Relaxed crystal structures

PdSi2P3 (Imm2), relaxed in r2SCAN:
{"group": "Imm2", "cell": {"a": 3.547, "b": 11.308, "c": 5.483}, "sites": [["Pd", "2a", 0, 0, 0], ["Si", "4d", 0, 0.3325, 0.0135], ["P", "2b", 0, 0.5, 0.2357], ["P", "4d", 0, 0.1706, 0.2591]]}

MnFe2P3 (Pnma), relaxed in r2SCAN:
{"group": "Pnma", "cell": {"a": 5.176, "b": 9.409, "c": 5.752}, "sites": [["Mn", "4c", 0.0005, 0.25, 0.2023], ["Fe", "8d", 0.0041, 0.5847, 0.1973], ["P", "4c", 0.1894, 0.25, 0.5757], ["P", "8d", 0.1917, 0.58, 0.5673]]}

CrFe2P3 (Pnma), relaxed in r2SCAN:
{"group": "Pnma", "cell": {"a": 5.195, "b": 9.537, "c": 5.843}, "sites": [["Cr", "4c", 0.0016, 0.25, 0.209], ["Fe", "8d", 0.0065, 0.5847, 0.1978], ["P", "4c", 0.1879, 0.25, 0.5801], ["P", "8d", 0.1912, 0.5769, 0.5647]]}

Cr2FeP3 (Pnma), relaxed in r2SCAN:
{"group": "Pnma", "cell": {"a": 5.268, "b": 9.954, "c": 5.911}, "sites": [["Fe", "4c", 0.008, 0.25, 0.1936], ["Cr", "8d", 0.0074, 0.5812, 0.2072], ["P", "4c", 0.1916, 0.25, 0.5643], ["P", "8d", 0.1925, 0.591, 0.5776]]}

Cr2FeP3 (Pnma), relaxed in PBEsol:
{"group": "Pnma", "cell": {"a": 5.249, "b": 8.908, "c": 5.864}, "sites": [["Fe", "4c", 0.0098, 0.25, 0.1979], ["Cr", "8d", 0.0036, 0.5829, 0.1931], ["P", "4c", 0.1914, 0.25, 0.5577], ["P", "8d", 0.1822, 0.586, 0.5652]]}

VCr2P3 (P63/mcm), relaxed in r2SCAN:
{"group": "P6_3/mcm", "cell": {"a": 5.945, "c": 5.7}, "sites": [["V", "2b", 0, 0, 0], ["Cr", "4d", "1/3", "2/3", 0], ["P", "6g", 0.3382, 0, 0.25]]}

VCr2P3 (Pnma), no spin, relaxed in r2SCAN:
{"group": "Pnma", "cell": {"a": 5.355, "b": 9.321, "c": 5.966}, "sites": [["V", "4c", 0.0058, 0.25, 0.1894], ["Cr", "8d", 0.0094, 0.5834, 0.1884], ["P", "4c", 0.1856, 0.25, 0.5742], ["P", "8d", 0.1844, 0.5799, 0.5627]]}

Cr2FeP3 (P21/c), relaxed in r2SCAN:
{"group": "P2_1/c", "cell": {"a": 6.184, "b": 5.927, "c": 8.348, "beta": 97.69}, "sites": [["Fe", "4e", 0.748, 0.1973, 0.7505], ["Cr", "4e", 0.0807, 0.2014, 0.0881], ["Cr", "4e", 0.4143, 0.2032, 0.414], ["P", "4e", 0.6197, 0.5706, 0.8154], ["P", "4e", 0.9591, 0.5727, 0.1469], ["P", "4e", 0.2845, 0.5747, 0.4812]]}

CrFe2P3 (P21/c), relaxed in r2SCAN:
{"group": "P2_1/c", "cell": {"a": 6.085, "b": 5.827, "c": 8.182, "beta": 98.01}, "sites": [["Cr", "4e", 0.7458, 0.1943, 0.7517], ["Fe", "4e", 0.082, 0.2003, 0.0871], ["Fe", "4e", 0.4151, 0.2002, 0.4149], ["P", "4e", 0.6292, 0.569, 0.8166], ["P", "4e", 0.956, 0.5755, 0.144], ["P", "4e", 0.2903, 0.5632, 0.4767]]}

Cr2FeP3 (Pnma), relaxed in r2SCAN:
{"group": "Pnma", "cell": {"a": 15.735, "b": 3.248, "c": 5.926}, "sites": [["Fe", "4c", 0.0007, 0.25, 0.2139], ["Cr", "4c", 0.3376, 0.25, 0.2075], ["Cr", "4c", 0.6654, 0.25, 0.1993], ["P", "4c", 0.0592, 0.25, 0.5738], ["P", "4c", 0.404, 0.25, 0.5739], ["P", "4c", 0.7315, 0.25, 0.566]]}

FeSi2P3 (Imm2), relaxed in PBEsol:
{"group": "Imm2", "cell": {"a": 3.533, "b": 11.083, "c": 5.275}, "sites": [["Fe", "2a", 0, 0, 0], ["Si", "4d", 0, 0.3331, 0.0167], ["P", "2b", 0, 0.5, 0.2625], ["P", "4d", 0, 0.1594, 0.247]]}

CoSi2P3 (Imm2), relaxed in PBEsol:
{"group": "Imm2", "cell": {"a": 3.518, "b": 11.226, "c": 5.096}, "sites": [["Co", "2a", 0, 0, 0], ["Si", "4d", 0, 0.336, 0.0091], ["P", "2b", 0, 0.5, 0.2691], ["P", "4d", 0, 0.1597, 0.2293]]}

Cr2CoP3 (Pnma), relaxed in r2SCAN:
{"group": "Pnma", "cell": {"a": 15.744, "b": 3.229, "c": 5.912}, "sites": [["Co", "4c", 0.0003, 0.25, 0.2199], ["Cr", "4c", 0.3372, 0.25, 0.2095], ["Cr", "4c", 0.6653, 0.25, 0.1966], ["P", "4c", 0.0613, 0.25, 0.5737], ["P", "4c", 0.405, 0.25, 0.5745], ["P", "4c", 0.7319, 0.25, 0.5641]]}
